Relaxed structures from a DFT study of Al on Hf's site next to Si on Hf's site in HfO2 (P21/c)

They can include metastable forms, forms that only their symmetry keeps from distorting, and reference structures, such as a clean host or a free molecule. Many lattices were held, and may come from another functional. Learned potentials proposed many of the starting structures, and made any amorphous part.

A supercell with the defect (1 Al, 30 Hf, 64 O and 1 Si atoms, charge -1), relaxed in r2SCAN:
96
Lattice="1.7293 0 -10.4475 9.3624 0 5.2101 -5.1136 -10.3633 0.0068" pbc="T T T"
O -1.261 -8.608 -9.641
Hf 0.525 -2.362 -9.433
Hf -2.48 -10.076 -8.939
O -0.788 -6.079 -8.613
O 4.307 -0.904 -8.632
O 1.229 -3.952 -8.196
O 1.041 -9.012 -7.937
O 1.612 -6.508 -7.709
O 1.541 -1.366 -7.74
O -1.741 -9.486 -7.006
O 3.396 -4.357 -7.042
Hf 0.005 -5.408 -6.792
Hf 5.102 -5.414 -6.725
Hf 5.085 -0.206 -6.743
Hf 2.23 -2.839 -6.414
Hf 2.205 -8.001 -6.299
Hf 7.335 -2.802 -6.302
O -1.209 -6.879 -6.005
O 3.89 -6.868 -5.958
O 3.922 -1.722 -6.027
O 0.666 -3.892 -5.522
O 5.753 -8.988 -5.359
O 0.631 -9.111 -5.316
O 5.753 -3.906 -5.315
O 1.12 -1.274 -5.175
O 1.091 -6.432 -5.109
O 6.244 -6.406 -5.096
O 6.219 -1.262 -5.098
O 8.144 -3.52 -4.479
O -2.186 -8.664 -4.395
O 2.947 -8.661 -4.406
O 2.94 -3.48 -4.448
Hf -0.482 -7.566 -4.111
Hf 4.66 -7.543 -4.124
Hf -0.453 -2.366 -4.14
Hf 4.639 -2.385 -4.139
Hf 1.735 -4.951 -3.767
Hf -3.424 -10.202 -3.693
Hf 1.771 -10.172 -3.687
Hf 6.892 -4.936 -3.706
O -1.668 -6.101 -3.378
O 3.453 -6.049 -3.358
O 3.437 -0.914 -3.376
O 8.583 -0.932 -3.41
O 0.07 -4.043 -3.063
O 0.144 -9.097 -2.697
O 5.305 -9.033 -2.723
O 5.286 -3.861 -2.716
O 0.576 -1.271 -2.637
O 0.678 -6.568 -2.482
O 5.786 -6.513 -2.478
O 5.76 -1.349 -2.486
O -2.649 -9.544 -1.76
O 2.508 -9.475 -1.821
O 7.649 -4.266 -1.846
O 2.37 -4.329 -1.74
Hf 4.218 -5.426 -1.507
Hf -0.776 -5.284 -1.549
Hf 9.347 -0.253 -1.55
Hf 4.159 -0.237 -1.535
Hf -3.739 -7.951 -1.07
Hf 1.334 -8.009 -1.086
Hf 6.439 -8 -1.062
Hf 6.422 -2.823 -1.087
O -1.995 -6.857 -0.808
O 3.032 -6.897 -0.776
O 8.096 -1.673 -0.79
Si 1.699 -3.268 -0.665
O 2.756 -1.971 -0.729
O 0.06 -3.522 -0.574
O -0.242 -9.073 -0.119
O 4.854 -9.126 -0.117
O 4.827 -3.937 -0.113
O 5.348 -6.443 0.12
O 5.17 -1.266 0.091
O 0.25 -6.159 0.217
O 0.145 -1.048 0.169
O 2.058 -8.659 0.797
O 7.138 -3.46 0.767
O 2.073 -3.739 0.878
Hf -1.255 -7.466 1.067
Hf 3.766 -7.546 1.116
Hf 3.754 -2.42 1.156
Hf 0.869 -10.145 1.542
Hf 6.03 -4.974 1.538
Al 0.999 -5.146 1.78
O 7.612 -0.935 1.806
O 2.562 -6.138 1.895
O 4.446 -8.993 2.497
O 4.452 -3.856 2.525
O 4.936 -6.494 2.739
O 4.896 -1.339 2.728
O 1.653 -9.465 3.395
O 6.805 -4.275 3.394
Hf 8.519 -0.236 3.678
O 7.257 -1.667 4.419

A supercell with the defect (1 Al, 30 Hf, 64 O and 1 Si atoms, charge -1), relaxed in HSE06:
96
Lattice="1.7293 0 -10.4475 9.3624 0 5.2101 -5.1136 -10.3633 0.0068" pbc="T T T"
O -1.253 -8.619 -9.658
Hf 0.518 -2.357 -9.429
Hf -2.476 -10.073 -8.942
O -0.795 -6.087 -8.6
O 4.296 -0.916 -8.621
O 1.234 -3.946 -8.197
O 1.053 -9.014 -7.947
O 1.595 -6.508 -7.697
O 1.53 -1.368 -7.73
O -1.732 -9.471 -7.021
O 3.402 -4.347 -7.05
Hf -0.001 -5.409 -6.788
Hf 5.096 -5.414 -6.726
Hf 5.08 -0.207 -6.745
Hf 2.231 -2.841 -6.412
Hf 2.21 -8.002 -6.3
Hf 7.34 -2.802 -6.305
O -1.218 -6.866 -5.989
O 3.912 -1.709 -6.013
O 3.882 -6.856 -5.944
O 0.678 -3.898 -5.527
O 5.764 -8.981 -5.368
O 0.643 -9.11 -5.326
O 5.763 -3.902 -5.325
O 1.107 -1.278 -5.169
O 1.082 -6.434 -5.099
O 6.232 -6.403 -5.089
O 6.209 -1.262 -5.095
O 2.947 -3.491 -4.457
O 8.149 -3.529 -4.495
O -2.176 -8.673 -4.411
O 2.959 -8.676 -4.424
Hf -0.488 -7.562 -4.113
Hf 4.658 -7.542 -4.126
Hf -0.461 -2.362 -4.137
Hf 4.635 -2.384 -4.142
Hf 1.739 -4.952 -3.767
Hf -3.422 -10.203 -3.693
Hf 1.778 -10.173 -3.693
Hf 6.898 -4.933 -3.711
O -1.674 -6.111 -3.364
O 3.431 -0.923 -3.363
O 8.574 -0.944 -3.395
O 3.447 -6.062 -3.345
O 0.078 -4.045 -3.069
O 0.156 -9.102 -2.707
O 5.316 -9.036 -2.732
O 5.297 -3.863 -2.726
O 0.56 -1.253 -2.645
O 0.667 -6.571 -2.472
O 5.776 -6.515 -2.471
O 5.754 -1.349 -2.485
O 7.656 -4.254 -1.862
O -2.636 -9.53 -1.775
O 2.517 -9.466 -1.839
O 2.377 -4.332 -1.747
Hf -0.778 -5.284 -1.552
Hf 4.22 -5.431 -1.507
Hf 9.345 -0.255 -1.549
Hf 4.17 -0.223 -1.547
Hf -3.735 -7.95 -1.072
Hf 1.348 -8.011 -1.089
Hf 6.443 -8.003 -1.061
Hf 6.426 -2.826 -1.092
O 3.029 -6.889 -0.761
O -2.005 -6.841 -0.793
O 8.086 -1.66 -0.775
Si 1.707 -3.284 -0.663
O 2.745 -1.981 -0.718
O 0.071 -3.524 -0.577
O -0.227 -9.062 -0.129
O 4.869 -9.128 -0.125
O 4.84 -3.936 -0.124
O 5.339 -6.445 0.128
O 5.155 -1.258 0.09
O 0.238 -6.159 0.225
O 0.121 -1.037 0.179
O 7.147 -3.475 0.748
O 2.073 -8.677 0.781
O 2.087 -3.76 0.871
Hf -1.26 -7.46 1.064
Hf 3.762 -7.545 1.119
Hf 3.748 -2.418 1.15
Hf 0.872 -10.143 1.542
Hf 6.035 -4.972 1.537
Al 0.997 -5.146 1.782
O 7.593 -0.953 1.825
O 2.552 -6.156 1.912
O 4.458 -8.99 2.49
O 4.462 -3.856 2.514
O 4.927 -6.489 2.746
O 4.884 -1.337 2.731
O 1.661 -9.451 3.379
O 6.814 -4.26 3.377
Hf 8.511 -0.235 3.678
O 7.249 -1.657 4.433

A supercell with the defect (1 Al, 30 Hf, 64 O and 1 Si atoms, charge -1), relaxed in PBEsol:
96
Lattice="1.7293 0 -10.4475 9.3624 0 5.2101 -5.1136 -10.3633 0.0068" pbc="T T T"
O -1.261 -8.608 -9.641
Hf 0.524 -2.357 -9.43
Hf -2.482 -10.075 -8.939
O -0.789 -6.078 -8.615
O 4.311 -0.899 -8.632
O 1.224 -3.947 -8.184
O 1.042 -9.012 -7.934
O 1.609 -6.512 -7.712
O 1.541 -1.364 -7.742
O -1.74 -9.488 -7.006
O 3.399 -4.358 -7.037
Hf 0.006 -5.413 -6.79
Hf 5.107 -5.419 -6.723
Hf 5.088 -0.211 -6.742
Hf 2.227 -2.843 -6.412
Hf 2.203 -8.008 -6.3
Hf 7.334 -2.808 -6.299
O -1.21 -6.884 -6.007
O 3.891 -6.873 -5.963
O 3.921 -1.723 -6.028
O 0.665 -3.895 -5.513
O 5.752 -8.998 -5.355
O 0.631 -9.112 -5.313
O 5.754 -3.909 -5.312
O 1.119 -1.274 -5.177
O 1.089 -6.432 -5.113
O 6.243 -6.409 -5.096
O 6.218 -1.261 -5.099
O 8.142 -3.516 -4.474
O -2.187 -8.662 -4.396
O 2.946 -8.658 -4.404
O 2.939 -3.475 -4.449
Hf -0.481 -7.562 -4.112
Hf 4.66 -7.538 -4.122
Hf -0.451 -2.363 -4.141
Hf 4.641 -2.38 -4.139
Hf 1.73 -4.945 -3.768
Hf -3.426 -10.197 -3.695
Hf 1.767 -10.166 -3.686
Hf 6.889 -4.933 -3.704
O -1.67 -6.098 -3.38
O 3.451 -6.046 -3.36
O 3.436 -0.91 -3.38
O 8.583 -0.927 -3.412
O 0.065 -4.039 -3.056
O 0.143 -9.094 -2.694
O 5.306 -9.031 -2.721
O 5.287 -3.86 -2.714
O 0.581 -1.277 -2.635
O 0.678 -6.568 -2.488
O 5.783 -6.513 -2.48
O 5.757 -1.35 -2.487
O -2.648 -9.544 -1.765
O 2.508 -9.478 -1.818
O 7.648 -4.272 -1.842
O 2.373 -4.323 -1.747
Hf 4.217 -5.428 -1.506
Hf -0.778 -5.292 -1.55
Hf 9.348 -0.256 -1.55
Hf 4.157 -0.247 -1.532
Hf -3.742 -7.958 -1.071
Hf 1.327 -8.013 -1.086
Hf 6.436 -8.005 -1.064
Hf 6.419 -2.828 -1.087
O -1.997 -6.863 -0.81
O 3.028 -6.898 -0.778
O 8.097 -1.679 -0.794
Si 1.694 -3.248 -0.671
O 2.778 -1.953 -0.735
O 0.047 -3.534 -0.564
O -0.245 -9.08 -0.116
O 4.854 -9.127 -0.115
O 4.829 -3.939 -0.109
O 5.346 -6.442 0.117
O 5.181 -1.266 0.092
O 0.248 -6.169 0.209
O 0.159 -1.061 0.163
O 2.057 -8.654 0.799
O 7.139 -3.456 0.771
O 2.079 -3.718 0.882
Hf -1.256 -7.466 1.067
Hf 3.769 -7.542 1.114
Hf 3.764 -2.413 1.16
Hf 0.869 -10.14 1.542
Hf 6.026 -4.969 1.537
Al 0.999 -5.138 1.776
O 7.616 -0.932 1.807
O 2.57 -6.13 1.89
O 4.445 -8.994 2.499
O 4.453 -3.856 2.53
O 4.936 -6.498 2.737
O 4.9 -1.341 2.728
O 1.655 -9.469 3.397
O 6.802 -4.281 3.397
Hf 8.522 -0.241 3.678
O 7.258 -1.669 4.42

A supercell with the defect (1 Al, 30 Hf, 64 O and 1 Si atoms, charge -1), relaxed in RPBE:
96
Lattice="1.7293 0 -10.4475 9.3624 0 5.2101 -5.1136 -10.3633 0.0068" pbc="T T T"
O -1.274 -8.59 -9.612
Hf 0.534 -2.367 -9.437
Hf -2.484 -10.082 -8.937
O 4.328 -0.879 -8.653
O -0.777 -6.064 -8.637
O 1.215 -3.961 -8.194
O 1.027 -9.011 -7.925
O 1.556 -1.367 -7.753
O 1.631 -6.516 -7.724
O -1.76 -9.515 -6.977
O 3.381 -4.378 -7.022
Hf 0.013 -5.409 -6.797
Hf 5.106 -5.415 -6.725
Hf 5.091 -0.206 -6.74
Hf 2.229 -2.839 -6.416
Hf 2.203 -8.007 -6.298
Hf 7.332 -2.804 -6.292
O 3.942 -1.748 -6.053
O -1.195 -6.904 -6.031
O 3.907 -6.894 -5.984
O 0.65 -3.887 -5.514
O 0.617 -9.115 -5.303
O 5.739 -9.01 -5.346
O 5.739 -3.915 -5.303
O 1.138 -1.268 -5.183
O 1.103 -6.427 -5.123
O 6.259 -6.411 -5.1
O 6.232 -1.261 -5.1
O -2.205 -8.644 -4.369
O 2.927 -8.634 -4.374
O 2.924 -3.455 -4.431
O 8.131 -3.497 -4.446
Hf -0.478 -7.568 -4.111
Hf 4.66 -7.541 -4.119
Hf -0.441 -2.368 -4.143
Hf 4.642 -2.384 -4.137
Hf 1.728 -4.945 -3.768
Hf -3.427 -10.203 -3.692
Hf 1.765 -10.169 -3.677
Hf 6.886 -4.937 -3.697
O -1.66 -6.085 -3.401
O 3.464 -6.023 -3.381
O 3.45 -0.891 -3.399
O 8.599 -0.908 -3.435
O 0.058 -4.038 -3.051
O 0.125 -9.088 -2.683
O 5.292 -9.028 -2.714
O 5.271 -3.855 -2.703
O 0.61 -1.312 -2.62
O 0.695 -6.565 -2.496
O 5.794 -6.51 -2.483
O 5.769 -1.349 -2.487
O 2.491 -9.494 -1.788
O 7.635 -4.291 -1.815
O -2.672 -9.569 -1.732
O 2.356 -4.319 -1.728
Hf 9.348 -0.249 -1.551
Hf 4.21 -5.417 -1.505
Hf -0.775 -5.289 -1.546
Hf 4.147 -0.251 -1.522
Hf -3.741 -7.954 -1.064
Hf 1.316 -8.004 -1.079
Hf 6.434 -7.999 -1.061
Hf 6.418 -2.821 -1.08
O -1.975 -6.89 -0.833
O 3.039 -6.914 -0.801
O 2.779 -1.95 -0.756
O 8.112 -1.696 -0.816
Si 1.678 -3.226 -0.67
O 0.032 -3.529 -0.565
O -0.261 -9.089 -0.106
O 4.835 -9.125 -0.108
O 4.81 -3.938 -0.098
O 5.358 -6.436 0.112
O 5.196 -1.271 0.092
O 0.203 -1.082 0.148
O 0.269 -6.162 0.203
O 2.033 -8.625 0.828
O 7.122 -3.43 0.802
O 2.048 -3.688 0.893
Hf -1.249 -7.473 1.069
Hf 3.769 -7.545 1.113
Hf 3.761 -2.417 1.16
Hf 0.871 -10.148 1.547
Hf 6.025 -4.972 1.54
Al 0.998 -5.14 1.769
O 7.649 -0.901 1.778
O 2.581 -6.101 1.861
O 4.429 -9 2.506
O 4.439 -3.854 2.539
O 4.947 -6.504 2.732
O 4.917 -1.343 2.726
O 1.643 -9.494 3.425
O 6.787 -4.306 3.43
Hf 8.538 -0.245 3.679
O 7.272 -1.683 4.399
